Relaxed structures from a DFT study of cyclo[C(CHC)CHCHCHCH] adsorbed on Rh(111)

They can include metastable forms and reference structures, such as a clean host or a free molecule. Learned potentials proposed many of the starting structures, and made any amorphous part.

A slab (C7H5Rh64), relaxed in rev-vdW-DF2 with the first 32 atoms held:
76
Lattice="10.7803 0 0 -5.3901 9.336 0 0 0 22.5" pbc="T T F"
Rh 0 1.556 6
Rh 2.695 1.556 6
Rh 5.39 1.556 6
Rh 8.085 1.556 6
Rh -1.347 3.89 6
Rh 1.347 3.89 6
Rh 4.043 3.89 6
Rh 6.738 3.89 6
Rh -2.695 6.224 6
Rh 0 6.224 6
Rh 2.695 6.224 6
Rh 5.39 6.224 6
Rh -4.043 8.558 6
Rh -1.348 8.558 6
Rh 1.348 8.558 6
Rh 4.043 8.558 6
Rh 1.347 0.778 8.2
Rh 4.043 0.778 8.2
Rh 6.738 0.778 8.2
Rh 9.433 0.778 8.2
Rh 0 3.112 8.2
Rh 2.695 3.112 8.2
Rh 5.39 3.112 8.2
Rh 8.085 3.112 8.2
Rh -1.347 5.446 8.2
Rh 1.347 5.446 8.2
Rh 4.043 5.446 8.2
Rh 6.738 5.446 8.2
Rh -2.695 7.78 8.2
Rh 0 7.78 8.2
Rh 2.695 7.78 8.2
Rh 5.39 7.78 8.2
Rh -0.008 0.016 10.366
Rh 2.69 0.014 10.37
Rh 5.388 0.007 10.362
Rh 8.074 0.029 10.381
Rh 1.341 2.346 10.397
Rh 4.03 2.337 10.363
Rh 6.739 2.35 10.353
Rh 9.42 2.338 10.378
Rh 0.021 4.646 10.403
Rh -2.678 4.665 10.36
Rh 2.696 4.659 10.38
Rh 5.384 4.66 10.371
Rh -4.044 7.005 10.357
Rh -1.349 6.999 10.361
Rh 1.348 7.004 10.356
Rh 4.032 7.009 10.367
Rh 5.335 1.503 12.528
Rh -0.064 1.555 12.543
Rh -1.33 3.916 12.537
Rh -2.705 6.233 12.538
Rh -0.011 6.234 12.533
Rh 2.681 6.271 12.517
Rh 5.392 6.269 12.516
Rh -1.365 8.525 12.517
Rh 1.331 8.534 12.518
Rh -4.064 8.563 12.518
Rh 4.019 8.588 12.543
Rh 2.658 1.526 12.584
Rh 4.04 3.933 12.572
Rh 6.732 3.98 12.601
Rh 8.045 1.581 12.727
Rh 1.364 3.905 12.784
C 6.582 2.462 13.824
C 2.87 1.987 14.644
C 5.444 2.045 14.605
C 4.144 2.75 14.609
C 3.814 4.158 14.671
C 1.779 2.966 14.782
C 2.343 4.282 14.777
H 4.497 4.921 15.048
H 2.825 1.014 15.145
H 0.812 2.711 15.214
H 1.864 5.158 15.215
H 5.525 1.169 15.26

A slab (C7H5Rh64), relaxed in rev-vdW-DF2 with the first 32 atoms held:
76
Lattice="10.7803 0 0 -5.3901 9.336 0 0 0 22.5" pbc="T T F"
Rh 0 1.556 6
Rh 2.695 1.556 6
Rh 5.39 1.556 6
Rh 8.085 1.556 6
Rh -1.347 3.89 6
Rh 1.347 3.89 6
Rh 4.043 3.89 6
Rh 6.738 3.89 6
Rh -2.695 6.224 6
Rh 0 6.224 6
Rh 2.695 6.224 6
Rh 5.39 6.224 6
Rh -4.043 8.558 6
Rh -1.348 8.558 6
Rh 1.348 8.558 6
Rh 4.043 8.558 6
Rh 1.347 0.778 8.2
Rh 4.043 0.778 8.2
Rh 6.738 0.778 8.2
Rh 9.433 0.778 8.2
Rh 0 3.112 8.2
Rh 2.695 3.112 8.2
Rh 5.39 3.112 8.2
Rh 8.085 3.112 8.2
Rh -1.347 5.446 8.2
Rh 1.347 5.446 8.2
Rh 4.043 5.446 8.2
Rh 6.738 5.446 8.2
Rh -2.695 7.78 8.2
Rh 0 7.78 8.2
Rh 2.695 7.78 8.2
Rh 5.39 7.78 8.2
Rh 2.68 0.002 10.376
Rh 8.078 0.001 10.366
Rh -1.346 2.34 10.37
Rh 1.345 2.337 10.354
Rh 4.022 2.325 10.368
Rh 6.728 2.33 10.363
Rh -2.683 4.675 10.381
Rh -0.008 4.671 10.384
Rh 2.695 4.668 10.351
Rh 5.393 4.669 10.363
Rh -4.036 7.006 10.377
Rh -1.354 7.029 10.399
Rh 1.334 7.003 10.366
Rh 4.043 6.999 10.358
Rh -5.381 9.327 10.374
Rh -0.032 9.329 10.388
Rh -0.053 1.501 12.543
Rh 8.034 1.542 12.527
Rh 5.408 1.585 12.51
Rh 4.048 3.92 12.514
Rh 6.759 3.887 12.536
Rh -2.681 6.184 12.534
Rh 2.685 6.217 12.528
Rh 5.382 6.212 12.525
Rh -0.009 6.283 12.545
Rh 3.997 8.533 12.518
Rh 1.339 8.555 12.535
Rh 2.715 1.603 12.555
Rh 1.358 3.95 12.616
Rh -4.086 8.534 12.586
Rh -1.335 3.885 12.751
Rh -1.388 8.593 12.768
C 0.142 3.062 13.867
C 1.545 1.053 14.622
C 0.304 1.849 14.625
C 2.927 1.491 14.653
C -3.847 8.91 14.661
C 3.787 0.292 14.764
C -2.446 8.471 14.78
H 3.229 2.466 15.043
H -4.661 8.364 15.149
H 4.787 0.333 15.198
H -2.168 7.51 15.21
H -0.511 1.489 15.266

A slab (C7H5Rh64), relaxed in rev-vdW-DF2 with the first 32 atoms held:
76
Lattice="10.7803 0 0 -5.3901 9.336 0 0 0 22.5" pbc="T T F"
Rh 0 1.556 6
Rh 2.695 1.556 6
Rh 5.39 1.556 6
Rh 8.085 1.556 6
Rh -1.347 3.89 6
Rh 1.347 3.89 6
Rh 4.043 3.89 6
Rh 6.738 3.89 6
Rh -2.695 6.224 6
Rh 0 6.224 6
Rh 2.695 6.224 6
Rh 5.39 6.224 6
Rh -4.043 8.558 6
Rh -1.348 8.558 6
Rh 1.348 8.558 6
Rh 4.043 8.558 6
Rh 1.347 0.778 8.2
Rh 4.043 0.778 8.2
Rh 6.738 0.778 8.2
Rh 9.433 0.778 8.2
Rh 0 3.112 8.2
Rh 2.695 3.112 8.2
Rh 5.39 3.112 8.2
Rh 8.085 3.112 8.2
Rh -1.347 5.446 8.2
Rh 1.347 5.446 8.2
Rh 4.043 5.446 8.2
Rh 6.738 5.446 8.2
Rh -2.695 7.78 8.2
Rh 0 7.78 8.2
Rh 2.695 7.78 8.2
Rh 5.39 7.78 8.2
Rh -2.684 4.665 10.338
Rh 5.393 0.018 10.393
Rh 8.08 0.012 10.382
Rh 1.341 2.336 10.363
Rh 4.04 2.345 10.372
Rh 6.735 2.345 10.351
Rh 9.416 2.332 10.372
Rh 0.002 4.67 10.357
Rh 2.704 4.677 10.376
Rh 5.382 4.665 10.363
Rh -1.346 7.012 10.36
Rh 1.366 7.006 10.378
Rh 4.038 6.993 10.404
Rh 6.716 6.992 10.381
Rh -2.7 9.333 10.357
Rh 5.378 9.331 10.363
Rh 2.642 1.522 12.517
Rh -0.027 1.552 12.544
Rh -1.318 3.914 12.515
Rh 1.296 3.88 12.515
Rh 6.786 3.961 12.528
Rh -2.665 6.247 12.518
Rh -0.004 6.232 12.527
Rh 1.34 8.532 12.536
Rh -4.054 8.564 12.522
Rh -1.36 8.555 12.532
Rh 4.024 8.593 12.542
Rh 5.312 1.549 12.618
Rh 3.977 3.865 12.608
Rh 8.085 1.553 12.695
Rh 2.681 6.21 12.67
Rh 5.404 6.235 12.685
C 6.711 2.443 13.794
C 5.549 2.544 14.619
C 4.876 3.876 14.597
C 5.619 5.165 14.63
C 3.468 4.196 14.684
C 3.298 5.667 14.687
C 4.66 6.234 14.725
H 2.695 3.508 15.033
H 6.63 5.221 15.038
H 4.872 7.202 15.181
H 2.493 6.129 15.268
H 5.293 1.815 15.397
